Relaxed structures from a DFT study of these cases:
- Mo(C6H6)2 adsorbed on a full inhibitor layer of (dimethylamino)trimethylsilane (bound by SiMe3(NMe2) + H* → SiC3H9* + C2H7N; 2.8 per nm²) on amorphous SiO2 with 4.1 OH per nm²
- the reaction O-H* + Mo(C6H6)2 → O-Mo(C6H6)(C6H6·H)* at a full inhibitor layer of (dimethylamino)trimethylsilane (bound by SiMe3(NMe2) + H* → SiC3H9* + C2H7N; 2.8 per nm²) on amorphous SiO2 with 4.1 OH per nm²
- Mo(C6H6)2 adsorbed on a full inhibitor layer of (dimethylamino)trimethylsilane (bound by SiMe3(NMe2) + H* → SiC3H9* + C2H7N; 2.8 per nm²), less one molecule per cell, on amorphous SiO2 with 4.1 OH per nm²
- the reaction O-H* + Mo(C6H6)2 → O-Mo(C6H6)(C6H6·H)* at a full inhibitor layer of (dimethylamino)trimethylsilane (bound by SiMe3(NMe2) + H* → SiC3H9* + C2H7N; 2.8 per nm²), less one molecule per cell, on amorphous SiO2 with 4.1 OH per nm²

They can include metastable forms and reference structures, such as a clean host or a free molecule. Learned potentials proposed many of the starting structures, and made any amorphous part.

A slab (C24H56MoO60Si33), relaxed in r2SCAN+rVV10 with the first 34 atoms held:
174
Lattice="12.0481 0 0 -0.1842 12.0409 0 0 0 30" pbc="T T F"
H 6.495 8.504 6
H 1.397 2.37 6.221
H 5.891 4.253 6.189
H 11.44 11.547 6.236
O 0.269 11.591 6.618
O 0.771 2.226 6.933
O 8.161 3.645 7.092
H 10.633 4.226 7.212
Si 6.606 3.958 7.436
Si 6.571 8.685 7.449
Si 0.771 0.764 7.654
O 7.192 10.182 7.744
H 2.94 4.14 7.884
Si 9.444 3.98 8.027
O 5.941 2.668 8.148
O 7.549 7.546 8.092
O 5.076 8.57 8.086
O 2.237 0.405 8.21
O 6.488 5.182 8.481
O 9.145 0.083 8.704
O 11.695 0.874 8.784
O 9.067 5.368 8.81
O 3.884 10.753 8.875
O 9.703 2.679 8.951
Si 7.654 6.183 8.968
Si 7.948 10.878 9.001
Si 3.326 0.06 9.346
Si 10.2 1.178 9.301
Si 4.285 9.267 9.312
O 8.806 9.659 9.647
O 2.968 8.441 9.835
O 6.863 11.426 10.101
O 5.329 9.28 10.562
O 2.308 11.819 10.685
Si 3.026 4.302 9.321
O 3.052 5.897 9.458
Si 5.355 2.509 9.645
O 4.471 1.158 9.66
O 4.379 3.734 10
O 1.795 3.602 10.107
O 7.375 6.404 10.567
Si 2.857 7.021 10.57
O 6.585 2.615 10.689
O 10.361 1.118 10.909
Si 9.195 9.489 11.218
O 1.402 6.762 11.254
O 10.65 10.092 11.498
Si 1.351 3.332 11.643
O 11.781 3.298 11.58
O 4.126 7.045 11.596
O 9.084 3.204 11.682
O 9.043 7.971 11.717
Si 7.111 11.491 11.71
Si 10.486 2.397 11.915
Si 7.647 2.476 11.888
Si 4.982 8.404 11.926
Si 7.718 7.072 12.01
Si 1.954 0.311 12.102
O 7.921 0.888 12.07
O 8.163 10.353 12.103
O 1.997 1.937 12.173
O 0.241 11.934 12.338
O 6.425 7.96 12.507
O 1.855 4.584 12.581
Si 1.242 6.096 12.733
O 5.873 11.24 12.721
Si 11.32 10.743 12.817
O 4.013 9.259 12.901
O 2.65 11.588 13.217
O 7.084 2.982 13.306
O 8.06 6.107 13.269
O 10.672 1.937 13.446
H 4.395 2.782 13.443
O 0.168 9.519 13.386
O 11.854 5.895 13.454
O 1.903 7.281 13.65
O 10.235 11.409 13.849
Si 3.306 10.293 13.93
H 5.561 5.468 14.011
Si 1.064 8.538 14.307
H 3.022 3.242 14.432
Si 5.855 11.408 14.351
Si 10.137 0.851 14.525
C 3.997 2.748 14.46
H 3.906 5.621 14.593
O 6.122 0.926 14.659
H 3.844 1.711 14.742
Si 7.19 2.125 14.688
H 7.799 8.741 14.664
Si 8.469 6.515 14.82
O 8.621 1.368 14.868
C 4.939 5.451 14.91
O 2.239 9.504 14.87
O 4.428 10.891 14.902
Si 11.554 6.276 15.027
O 8.483 8.13 14.962
O 9.986 6.071 15.18
O 6.968 10.581 15.174
H 1.843 0.692 15.28
O 0 7.825 15.293
H 5.244 6.276 15.547
Si 5.025 3.742 15.65
O 6.623 3.152 15.808
O 10.908 0.905 15.919
O 7.593 5.735 15.921
H 1.567 2.2 16.141
O 0.325 5.404 16.117
H 11.555 10.156 16.105
C 1.636 1.117 16.265
H 9.696 2.989 16.444
H 6.182 7.919 16.499
H 4.755 8.967 16.509
H 3.288 6.228 16.78
H 2.448 7.777 16.788
Si 6.749 10.315 16.838
H 2.5 0.903 16.899
Si 0.062 0.419 16.951
C 5.722 8.781 16.98
H 9.068 9.505 17.045
C -0.082 10.601 17.013
H 0.935 10.226 17.148
H 6.099 0.636 17.263
H 7.896 1.508 17.301
C 4.27 3.566 17.335
H 3.212 3.819 17.271
C 2.563 6.833 17.324
C 9.278 3.135 17.433
H 8.94 11.232 17.408
C 8.46 10.259 17.547
H 4.672 11.459 17.528
Mo 7.946 4.841 17.616
Si 0.946 5.953 17.586
C 5.736 11.673 17.643
H 4.337 2.522 17.654
H 7.944 7.484 17.717
H 5.793 6.143 17.773
H 11.697 8.051 17.809
H 11.358 10.239 17.843
H 10.815 4.607 17.934
H 5.541 8.525 18.026
C 8.387 2.096 18.07
H 4.733 4.184 18.102
H 1.23 3.533 18.17
C 9.912 4.115 18.246
H 3.002 7.069 18.298
C 11.777 7.124 18.376
H 10.777 6.693 18.458
C 7.721 6.855 18.576
H 8.438 10.043 18.619
C 11.761 1.045 18.666
H 8.91 1.387 18.729
H 11.508 2.103 18.699
C 1.202 4.478 18.712
C 6.437 6.145 18.654
H 5.965 11.685 18.713
C 7.411 2.988 18.803
H 6.395 2.663 18.995
H 10.94 0.487 19.12
H 2.148 4.575 19.249
H 0.598 0.888 19.29
H 0.071 7.374 19.385
H 0.407 4.403 19.456
C 9.269 4.434 19.47
C 7.998 3.892 19.728
C 8.264 7.317 19.825
H 9.203 7.862 19.802
H 4.737 5.679 19.922
C 5.745 6.082 19.901
H 9.667 5.204 20.115
H 7.418 4.311 20.538
C 6.327 6.527 21.05
C 7.622 7.131 21.011
H 8.061 7.502 21.93
H 5.796 6.463 21.992

A slab (C21H48MoO60Si32), relaxed in r2SCAN+rVV10 with the first 34 atoms held:
162
Lattice="12.0481 0 0 -0.1842 12.0409 0 0 0 30" pbc="T T F"
H 6.495 8.504 6
H 1.397 2.37 6.221
H 5.891 4.253 6.189
H 11.44 11.547 6.236
O 0.269 11.591 6.618
O 0.771 2.226 6.933
O 8.161 3.645 7.092
H 10.633 4.226 7.212
Si 6.606 3.958 7.436
Si 6.571 8.685 7.449
Si 0.771 0.764 7.654
O 7.192 10.182 7.744
H 2.94 4.14 7.884
Si 9.444 3.98 8.027
O 5.941 2.668 8.148
O 7.549 7.546 8.092
O 5.076 8.57 8.086
O 2.237 0.405 8.21
O 6.488 5.182 8.481
O 9.145 0.083 8.704
O 11.695 0.874 8.784
O 9.067 5.368 8.81
O 3.884 10.753 8.875
O 9.703 2.679 8.951
Si 7.654 6.183 8.968
Si 7.948 10.878 9.001
Si 3.326 0.06 9.346
Si 10.2 1.178 9.301
Si 4.285 9.267 9.312
O 8.806 9.659 9.647
O 2.968 8.441 9.835
O 6.863 11.426 10.101
O 5.329 9.28 10.562
O 2.308 11.819 10.685
Si 3.014 4.303 9.327
O 3.044 5.899 9.451
O 4.472 1.16 9.661
Si 5.357 2.515 9.657
O 4.373 3.739 9.991
O 1.796 3.621 10.15
O 7.287 6.454 10.515
Si 2.864 7.019 10.568
O 6.542 2.64 10.76
O 10.336 1.097 10.907
Si 9.209 9.478 11.212
O 1.418 6.778 11.259
O 10.691 10.011 11.499
O 11.737 3.272 11.553
O 4.14 7.039 11.585
O 9.043 3.185 11.746
Si 1.304 3.326 11.669
O 9.004 7.96 11.705
Si 7.112 11.475 11.72
Si 10.451 2.371 11.916
Si 7.666 7.079 11.944
Si 4.969 8.409 11.921
Si 7.601 2.463 11.967
Si 1.992 0.296 12.128
O 7.898 0.879 12.068
O 8.202 10.368 12.092
O 1.973 1.931 12.199
O 0.304 11.84 12.36
O 6.408 7.968 12.531
O 1.707 4.583 12.645
Si 1.18 6.131 12.732
Si 11.383 10.642 12.818
O 5.912 11.216 12.781
O 3.984 9.257 12.878
O 7.971 5.95 13.048
O 11.713 6.153 13.307
O 2.729 11.619 13.258
O 10.693 1.874 13.424
O 7.075 2.874 13.443
O 0.203 9.403 13.397
O 1.94 7.215 13.694
O 10.309 11.31 13.848
Si 3.347 10.286 13.958
Si 1.131 8.484 14.357
Si 5.923 11.327 14.427
Si 10.212 0.756 14.491
Si 8.334 6.164 14.624
H 4.325 3.457 14.655
O 9.697 7.043 14.709
O 6.083 0.853 14.804
O 8.664 1.132 14.815
Si 7.265 1.946 14.779
H 5.235 4.97 14.76
Si 11.227 6.549 14.833
H 6.626 7.568 14.826
H 1.798 1.739 14.9
O 2.269 9.498 14.891
O 4.514 10.741 14.957
O 7.114 10.532 15.145
H 0.878 3.216 15.241
C 4.653 4.247 15.336
O 8.719 4.8 15.392
O 7.106 6.925 15.358
O 0.109 7.774 15.396
C 1.389 2.365 15.698
H 8.053 4.156 15.718
H 3.761 4.758 15.706
O 11.388 5.293 15.838
O 11.023 0.861 15.857
H 10.569 4.773 15.886
O 7.06 2.904 16.066
H 2.237 2.754 16.265
H 9.262 8.597 16.372
H 9.965 10.215 16.352
H 1.997 6.272 16.494
H 1.26 11.256 16.689
Si 0.241 1.387 16.784
Si 5.644 3.558 16.751
C 9.221 9.579 16.838
Si 7.534 10.329 16.763
H 4.431 1.395 16.981
H 6.118 8.299 17.12
H 8.577 0.565 17.339
H 3.379 8.156 17.397
H 6.822 0.483 17.538
H 6.79 5.641 17.45
C 2.413 6.213 17.493
C 0.897 11.922 17.477
C 4.712 2.217 17.643
C 6.237 9.278 17.584
H 5.269 9.786 17.575
C 7.568 11.967 17.655
H 11.167 3.359 17.814
H 1.521 4.284 17.9
C 6.248 4.835 17.946
H -0.083 9.036 17.866
H 9.511 9.47 17.887
H 10.808 6.833 17.972
C 3.19 7.279 18.007
H 1.941 0.16 18.093
H 3.797 2.651 18.059
H 0.205 11.355 18.104
C 11.559 2.402 18.166
C 2.146 5.075 18.294
H 5.287 1.814 18.478
H 5.402 5.281 18.471
H 10.742 1.852 18.64
H 6.515 9.112 18.629
H 6.905 4.378 18.691
H 7.692 11.765 18.724
C -0.083 8.477 18.793
H 0.252 2.62 18.94
C 11.308 7.223 18.851
C 3.695 7.211 19.33
Mo 1.443 6.917 19.418
C 2.655 5.003 19.616
H 4.28 8.031 19.728
C 0.604 8.97 19.93
H 1.125 9.919 19.879
C 11.344 6.458 20.042
H 10.86 5.488 20.078
C 3.429 6.073 20.135
H 2.441 4.139 20.236
H 3.813 6.023 21.147
C 0.639 8.205 21.122
C -0.014 6.948 21.178
H 1.18 8.573 21.986
H 0.031 6.355 22.084

A slab (C21H48MoO60Si32), relaxed in r2SCAN+rVV10 with the first 34 atoms held:
162
Lattice="12.0481 0 0 -0.1842 12.0409 0 0 0 30" pbc="T T F"
H 6.495 8.504 6
H 1.397 2.37 6.221
H 5.891 4.253 6.189
H 11.44 11.547 6.236
O 0.269 11.591 6.618
O 0.771 2.226 6.933
O 8.161 3.645 7.092
H 10.633 4.226 7.212
Si 6.606 3.958 7.436
Si 6.571 8.685 7.449
Si 0.771 0.764 7.654
O 7.192 10.182 7.744
H 2.94 4.14 7.884
Si 9.444 3.98 8.027
O 5.941 2.668 8.148
O 7.549 7.546 8.092
O 5.076 8.57 8.086
O 2.237 0.405 8.21
O 6.488 5.182 8.481
O 9.145 0.083 8.704
O 11.695 0.874 8.784
O 9.067 5.368 8.81
O 3.884 10.753 8.875
O 9.703 2.679 8.951
Si 7.654 6.183 8.968
Si 7.948 10.878 9.001
Si 3.326 0.06 9.346
Si 10.2 1.178 9.301
Si 4.285 9.267 9.312
O 8.806 9.659 9.647
O 2.968 8.441 9.835
O 6.863 11.426 10.101
O 5.329 9.28 10.562
O 2.308 11.819 10.685
Si 3.015 4.302 9.327
O 3.047 5.898 9.448
O 4.472 1.16 9.661
Si 5.357 2.515 9.657
O 4.374 3.738 9.991
O 1.797 3.62 10.152
O 7.287 6.454 10.515
Si 2.866 7.018 10.566
O 6.544 2.64 10.759
O 10.335 1.096 10.907
Si 9.209 9.477 11.212
O 1.42 6.775 11.255
O 10.69 10.01 11.5
O 11.737 3.27 11.553
O 4.141 7.037 11.583
O 9.043 3.183 11.75
Si 1.304 3.324 11.67
O 9.004 7.96 11.705
Si 7.111 11.475 11.72
Si 10.451 2.369 11.918
Si 7.667 7.077 11.944
Si 4.97 8.407 11.92
Si 7.6 2.462 11.968
Si 1.993 0.294 12.129
O 7.897 0.879 12.067
O 8.201 10.367 12.092
O 1.973 1.929 12.201
O 0.305 11.837 12.362
O 6.409 7.965 12.532
O 1.706 4.581 12.646
Si 1.18 6.129 12.728
Si 11.384 10.639 12.819
O 5.912 11.215 12.781
O 3.985 9.253 12.879
O 7.974 5.946 13.045
O 11.712 6.156 13.297
O 2.731 11.615 13.258
O 10.695 1.87 13.425
O 7.07 2.871 13.443
O 0.201 9.399 13.399
O 1.941 7.212 13.69
O 10.311 11.308 13.852
Si 3.347 10.282 13.959
Si 1.131 8.479 14.357
Si 5.923 11.324 14.427
Si 10.209 0.754 14.491
Si 8.336 6.155 14.622
H 4.323 3.385 14.684
O 9.7 7.033 14.711
O 6.08 0.85 14.807
O 8.659 1.127 14.806
Si 7.262 1.943 14.778
H 5.173 4.933 14.785
Si 11.23 6.54 14.827
H 6.622 7.552 14.817
O 2.268 9.494 14.891
H 1.849 1.567 14.964
O 4.515 10.736 14.957
O 7.115 10.53 15.144
H 1.011 3.1 15.264
C 4.622 4.187 15.364
O 8.722 4.791 15.388
O 7.106 6.915 15.354
O 0.11 7.764 15.395
C 1.458 2.226 15.745
H 8.055 4.149 15.718
H 3.713 4.663 15.739
O 11.4 5.275 15.82
O 11.006 0.866 15.864
H 10.583 4.751 15.866
O 7.064 2.899 16.068
H 2.313 2.57 16.328
H 9.963 10.173 16.344
H 9.245 8.562 16.385
H 2.03 6.319 16.5
Si 0.228 1.333 16.815
Si 5.65 3.538 16.771
C 9.213 9.55 16.838
Si 7.535 10.319 16.761
H 1.105 11.128 16.778
H 4.504 1.345 17.065
H 6.09 8.308 17.106
H 8.612 0.54 17.335
H 6.718 5.681 17.414
H 6.857 0.487 17.535
C 2.439 6.228 17.498
H 3.371 8.188 17.484
C 0.775 11.83 17.549
C 6.224 9.281 17.579
H 5.264 9.802 17.575
C 4.769 2.191 17.704
C 7.593 11.955 17.652
H 11.276 3.397 17.783
H 1.568 4.275 17.828
C 6.252 4.844 17.936
H 11.889 8.938 17.904
H 9.502 9.451 17.888
H 10.796 6.7 17.999
H 3.848 2.604 18.126
C 3.194 7.286 18.059
H 1.826 0.021 18.174
C 11.579 2.417 18.16
H 0.037 11.321 18.175
C 2.179 5.059 18.256
H 5.371 1.824 18.538
H 5.413 5.24 18.512
H 10.705 1.939 18.611
H 6.976 4.423 18.639
H 6.501 9.101 18.622
H 7.713 11.753 18.721
C 11.913 8.369 18.825
C 11.292 7.097 18.877
H 0.26 2.587 18.956
Mo 1.437 6.849 19.436
C 3.687 7.178 19.384
C 2.674 4.948 19.581
H 4.249 7.996 19.82
H 1.028 9.842 19.916
C 0.542 8.875 19.962
H 10.893 5.346 20.098
C 3.427 6.01 20.145
C 11.354 6.326 20.064
H 2.46 4.063 20.17
H 3.795 5.932 21.162
C -0.014 6.83 21.201
C 0.602 8.105 21.15
H 1.131 8.486 22.016
H 0.042 6.238 22.106

A slab (C21H48MoO60Si32), relaxed in r2SCAN+rVV10 with the first 34 atoms held:
162
Lattice="12.0481 0 0 -0.1842 12.0409 0 0 0 30" pbc="T T F"
H 6.495 8.504 6
H 1.397 2.37 6.221
H 5.891 4.253 6.189
H 11.44 11.547 6.236
O 0.269 11.591 6.618
O 0.771 2.226 6.933
O 8.161 3.645 7.092
H 10.633 4.226 7.212
Si 6.606 3.958 7.436
Si 6.571 8.685 7.449
Si 0.771 0.764 7.654
O 7.192 10.182 7.744
H 2.94 4.14 7.884
Si 9.444 3.98 8.027
O 5.941 2.668 8.148
O 7.549 7.546 8.092
O 5.076 8.57 8.086
O 2.237 0.405 8.21
O 6.488 5.182 8.481
O 9.145 0.083 8.704
O 11.695 0.874 8.784
O 9.067 5.368 8.81
O 3.884 10.753 8.875
O 9.703 2.679 8.951
Si 7.654 6.183 8.968
Si 7.948 10.878 9.001
Si 3.326 0.06 9.346
Si 10.2 1.178 9.301
Si 4.285 9.267 9.312
O 8.806 9.659 9.647
O 2.968 8.441 9.835
O 6.863 11.426 10.101
O 5.329 9.28 10.562
O 2.308 11.819 10.685
Si 3.015 4.301 9.329
O 3.044 5.897 9.453
O 4.472 1.16 9.661
Si 5.359 2.514 9.658
O 4.376 3.739 9.992
O 1.799 3.617 10.155
O 7.286 6.451 10.516
Si 2.865 7.019 10.568
O 6.544 2.634 10.763
O 10.338 1.094 10.907
Si 9.213 9.472 11.209
O 1.421 6.778 11.262
O 10.7 9.996 11.484
O 11.739 3.269 11.561
O 4.142 7.039 11.585
O 9.047 3.181 11.746
Si 1.307 3.324 11.674
O 9.006 7.955 11.702
Si 7.116 11.472 11.719
Si 10.454 2.365 11.919
Si 7.667 7.077 11.944
Si 4.971 8.409 11.921
Si 7.606 2.459 11.968
Si 1.993 0.294 12.13
O 7.903 0.875 12.075
O 8.205 10.363 12.088
O 1.971 1.929 12.208
O 0.306 11.832 12.36
O 6.41 7.967 12.531
O 1.709 4.584 12.648
Si 1.185 6.133 12.736
Si 11.385 10.629 12.806
O 5.915 11.212 12.778
O 3.987 9.256 12.881
O 7.974 5.951 13.051
O 11.719 6.156 13.311
O 2.734 11.62 13.258
O 10.693 1.861 13.426
O 7.089 2.873 13.447
O 0.205 9.395 13.393
O 1.947 7.215 13.697
O 10.284 11.289 13.813
Si 3.35 10.288 13.959
Si 1.137 8.485 14.359
Si 5.929 11.326 14.423
Si 10.216 0.726 14.479
Si 8.336 6.174 14.625
H 4.282 3.487 14.667
H 5.261 4.959 14.732
O 9.701 7.052 14.707
O 6.095 0.852 14.801
O 8.681 1.138 14.838
Si 7.276 1.946 14.783
Si 11.231 6.558 14.834
H 6.628 7.58 14.814
O 2.272 9.503 14.893
O 4.52 10.744 14.955
H 0.786 3.224 15.111
O 7.123 10.534 15.139
H 1.841 1.801 15.201
C 4.657 4.272 15.33
O 8.714 4.814 15.404
O 7.107 6.94 15.352
O 0.119 7.776 15.402
H 8.042 4.17 15.718
H 3.796 4.83 15.707
O 11.077 0.758 15.82
C 1.261 2.515 15.793
O 11.391 5.309 15.843
H 10.573 4.793 15.925
O 7.058 2.907 16.067
H 9.318 8.683 16.268
H 1.966 3.077 16.41
H 9.98 10.309 16.463
Si 5.636 3.561 16.743
Si 0.009 1.623 16.838
C 9.232 9.606 16.838
Si 7.533 10.328 16.759
H 4.407 1.404 16.94
H 1.666 5.404 16.874
H 2.953 7.559 16.956
H 6.169 8.261 17.119
H 10.114 3.11 17.212
H 8.522 0.58 17.35
H 1.274 11.73 17.36
H 6.732 5.664 17.464
H 5.253 9.734 17.475
H 6.77 0.453 17.556
C 4.683 2.221 17.611
C 6.234 9.258 17.555
C 7.53 11.959 17.664
C 10.955 2.768 17.822
C 2.21 5.682 17.769
C 2.923 6.907 17.822
C 0.838 0.377 17.942
H 10.842 6.941 17.909
H 0.044 9.1 17.884
H 9.48 9.386 17.88
H 3.763 2.659 18.009
C 6.234 4.826 17.954
H 11.481 3.654 18.185
H 5.238 1.81 18.456
H 5.389 5.228 18.518
H -0.087 11.825 18.486
H 6.462 9.139 18.618
H 1.485 0.863 18.678
H 10.527 2.246 18.682
H 6.93 4.374 18.666
H 7.665 11.752 18.731
C 11.312 7.303 18.815
C -0.022 8.527 18.802
H 1.62 3.905 18.879
C 2.168 4.841 18.912
C 3.576 7.296 19.02
H 4.108 8.238 19.061
Mo 1.396 6.895 19.499
H 10.712 5.589 20.004
C 11.246 6.533 20.002
C 0.623 8.983 19.979
H 1.184 9.911 19.962
C 2.824 5.228 20.109
C 3.525 6.459 20.164
H 2.781 4.588 20.982
H 4.02 6.762 21.079
C 11.897 6.984 21.177
C 0.56 8.21 21.165
H 11.86 6.387 22.08
H 1.072 8.548 22.059

A slab (C9H36O60Si32), relaxed in r2SCAN+rVV10 with the first 34 atoms held:
137
Lattice="12.0481 0 0 -0.1842 12.0409 0 0 0 27.5" pbc="T T F"
H 6.495 8.504 6
H 1.397 2.37 6.221
H 5.891 4.253 6.189
H 11.44 11.547 6.235
O 0.269 11.591 6.618
O 0.771 2.226 6.933
O 8.161 3.645 7.092
H 10.633 4.226 7.212
Si 6.606 3.958 7.436
Si 6.571 8.685 7.449
Si 0.771 0.764 7.654
O 7.192 10.182 7.743
H 2.94 4.14 7.884
Si 9.444 3.98 8.027
O 5.941 2.668 8.148
O 7.549 7.546 8.092
O 5.076 8.57 8.086
O 2.237 0.405 8.21
O 6.488 5.182 8.481
O 9.145 0.083 8.704
O 11.695 0.874 8.784
O 9.067 5.368 8.81
O 3.884 10.753 8.875
O 9.703 2.679 8.951
Si 7.654 6.183 8.968
Si 7.948 10.878 9
Si 3.326 0.06 9.347
Si 10.2 1.178 9.301
Si 4.285 9.267 9.312
O 8.806 9.659 9.647
O 2.968 8.441 9.835
O 6.863 11.426 10.101
O 5.329 9.28 10.562
O 2.308 11.819 10.685
Si 3.013 4.302 9.327
O 3.04 5.898 9.453
O 4.472 1.16 9.661
Si 5.356 2.515 9.656
O 4.373 3.74 9.99
O 1.796 3.615 10.149
O 7.289 6.453 10.516
Si 2.86 7.019 10.569
O 6.542 2.639 10.759
O 10.337 1.099 10.907
Si 9.213 9.479 11.211
O 1.414 6.775 11.26
O 10.693 10.013 11.501
O 11.738 3.275 11.555
O 4.139 7.038 11.584
O 9.041 3.186 11.745
Si 1.306 3.325 11.669
O 9.007 7.962 11.703
Si 7.115 11.476 11.719
Si 10.451 2.374 11.916
Si 7.671 7.079 11.943
Si 4.971 8.406 11.919
Si 7.6 2.463 11.965
Si 1.994 0.294 12.13
O 7.899 0.88 12.071
O 8.204 10.369 12.091
O 1.97 1.929 12.202
O 0.31 11.831 12.372
O 6.41 7.963 12.531
O 1.716 4.582 12.642
Si 1.184 6.129 12.737
Si 11.38 10.638 12.826
O 5.917 11.215 12.782
O 3.99 9.258 12.877
O 7.986 5.951 13.046
O 11.727 6.135 13.334
O 2.742 11.623 13.256
O 10.691 1.876 13.423
O 7.07 2.876 13.441
O 0.184 9.394 13.416
O 1.946 7.222 13.686
O 10.3 11.315 13.847
Si 3.353 10.287 13.956
Si 1.134 8.481 14.363
Si 5.928 11.324 14.427
Si 10.21 0.761 14.492
Si 8.352 6.159 14.621
H 4.241 3.511 14.676
O 9.713 7.036 14.717
O 6.085 0.852 14.804
O 8.664 1.149 14.827
Si 7.26 1.951 14.777
H 5.198 4.994 14.779
H 6.631 7.547 14.82
H 1.888 1.8 14.943
Si 11.243 6.54 14.86
O 2.269 9.505 14.883
O 4.52 10.739 14.957
O 7.122 10.533 15.147
H 0.815 3.191 15.19
C 4.608 4.281 15.36
O 8.725 4.789 15.386
O 7.115 6.909 15.356
O 0.133 7.761 15.415
C 1.375 2.402 15.698
H 8.048 4.16 15.712
H 3.737 4.814 15.75
O 11.024 0.86 15.856
H 10.571 4.777 15.925
O 11.39 5.294 15.876
O 7.029 2.916 16.059
H 2.142 2.888 16.303
H 9.962 10.202 16.349
H 9.26 8.586 16.371
H 1.327 11.278 16.56
Si 5.614 3.553 16.744
Si 0.262 1.368 16.767
C 9.222 9.566 16.841
Si 7.531 10.315 16.766
H 4.411 1.386 16.943
H 6.16 8.262 17.104
H 8.568 0.548 17.35
C 0.954 11.889 17.385
H 6.812 0.468 17.53
H 6.727 5.646 17.466
H 5.244 9.726 17.495
C 4.684 2.198 17.619
C 6.226 9.25 17.56
C 7.556 11.952 17.661
H 11.123 3.264 17.835
H 9.523 9.455 17.887
H 1.995 0.117 18.008
H 3.762 2.61 18.039
C 6.198 4.828 17.958
H 0.287 11.264 17.985
C 11.614 2.353 18.184
H 5.261 1.783 18.448
H 5.347 5.261 18.489
H 6.458 9.11 18.62
H 10.883 1.765 18.744
H 6.862 4.381 18.701
H 7.668 11.757 18.732
H 0.355 2.653 18.878

A slab (C9H36O60Si32), relaxed in r2SCAN+rVV10 with the first 34 atoms held:
137
Lattice="12.0481 0 0 -0.1842 12.0409 0 0 0 27.5" pbc="T T F"
H 6.495 8.504 6
H 1.397 2.37 6.221
H 5.891 4.253 6.189
H 11.44 11.547 6.235
O 0.269 11.591 6.618
O 0.771 2.226 6.933
O 8.161 3.645 7.092
H 10.633 4.226 7.212
Si 6.606 3.958 7.436
Si 6.571 8.685 7.449
Si 0.771 0.764 7.654
O 7.192 10.182 7.743
H 2.94 4.14 7.884
Si 9.444 3.98 8.027
O 5.941 2.668 8.148
O 7.549 7.546 8.092
O 5.076 8.57 8.086
O 2.237 0.405 8.21
O 6.488 5.182 8.481
O 9.145 0.083 8.704
O 11.695 0.874 8.784
O 9.067 5.368 8.81
O 3.884 10.753 8.875
O 9.703 2.679 8.951
Si 7.654 6.183 8.968
Si 7.948 10.878 9
Si 3.326 0.06 9.347
Si 10.2 1.178 9.301
Si 4.285 9.267 9.312
O 8.806 9.659 9.647
O 2.968 8.441 9.835
O 6.863 11.426 10.101
O 5.329 9.28 10.562
O 2.308 11.819 10.685
Si 3.013 4.302 9.327
O 3.04 5.898 9.452
O 4.472 1.161 9.661
Si 5.356 2.516 9.656
O 4.373 3.74 9.99
O 1.795 3.616 10.149
O 7.289 6.453 10.516
Si 2.86 7.019 10.569
O 6.542 2.639 10.759
O 10.336 1.099 10.907
Si 9.212 9.479 11.212
O 1.414 6.775 11.26
O 10.693 10.013 11.501
O 11.738 3.275 11.555
O 4.139 7.038 11.584
O 9.041 3.186 11.745
Si 1.305 3.326 11.669
O 9.007 7.962 11.704
Si 7.114 11.476 11.719
Si 10.451 2.374 11.916
Si 7.671 7.079 11.943
Si 4.971 8.406 11.919
Si 7.6 2.464 11.965
Si 1.994 0.294 12.13
O 7.898 0.88 12.071
O 8.204 10.369 12.091
O 1.97 1.929 12.201
O 0.31 11.832 12.372
O 6.41 7.963 12.531
O 1.716 4.582 12.642
Si 1.184 6.129 12.737
Si 11.38 10.639 12.827
O 5.916 11.215 12.782
O 3.991 9.258 12.877
O 7.986 5.951 13.046
O 11.727 6.135 13.333
O 2.741 11.624 13.256
O 10.69 1.877 13.423
O 7.071 2.876 13.441
O 0.185 9.395 13.415
O 1.946 7.222 13.686
O 10.301 11.316 13.849
Si 3.352 10.287 13.955
Si 1.134 8.482 14.363
Si 5.928 11.324 14.427
Si 10.211 0.762 14.493
Si 8.352 6.159 14.621
H 4.248 3.52 14.673
O 9.713 7.036 14.718
O 6.085 0.852 14.805
O 8.665 1.149 14.827
Si 7.26 1.951 14.777
H 5.199 5.007 14.788
H 6.63 7.546 14.818
H 1.891 1.793 14.932
Si 11.243 6.541 14.86
O 2.27 9.505 14.882
O 4.519 10.74 14.956
O 7.122 10.533 15.147
H 0.822 3.187 15.179
C 4.612 4.287 15.362
O 8.725 4.79 15.386
O 7.115 6.91 15.355
O 0.133 7.762 15.415
C 1.381 2.397 15.686
H 8.048 4.16 15.712
H 3.738 4.813 15.755
O 11.024 0.864 15.857
H 10.571 4.777 15.925
O 11.391 5.295 15.875
O 7.03 2.915 16.059
H 2.151 2.883 16.289
H 9.264 8.59 16.367
H 9.962 10.208 16.354
H 1.332 11.277 16.551
Si 5.616 3.554 16.745
Si 0.269 1.368 16.761
C 9.222 9.568 16.842
Si 7.53 10.314 16.766
H 4.41 1.388 16.941
H 6.161 8.26 17.103
H 8.56 0.55 17.348
C 0.958 11.887 17.378
H 6.804 0.462 17.535
H 6.734 5.643 17.47
H 5.243 9.722 17.495
C 4.682 2.201 17.618
C 6.226 9.247 17.56
C 7.551 11.95 17.663
H 11.158 3.279 17.835
H 9.522 9.453 17.887
H 2 0.113 18.001
H 3.759 2.614 18.034
C 6.202 4.826 17.96
H 0.291 11.262 17.976
C 11.635 2.359 18.181
H 5.255 1.786 18.449
H 5.351 5.262 18.49
H 6.458 9.108 18.619
H 10.895 1.782 18.74
H 6.864 4.377 18.705
H 7.668 11.755 18.733
H 0.381 2.646 18.875
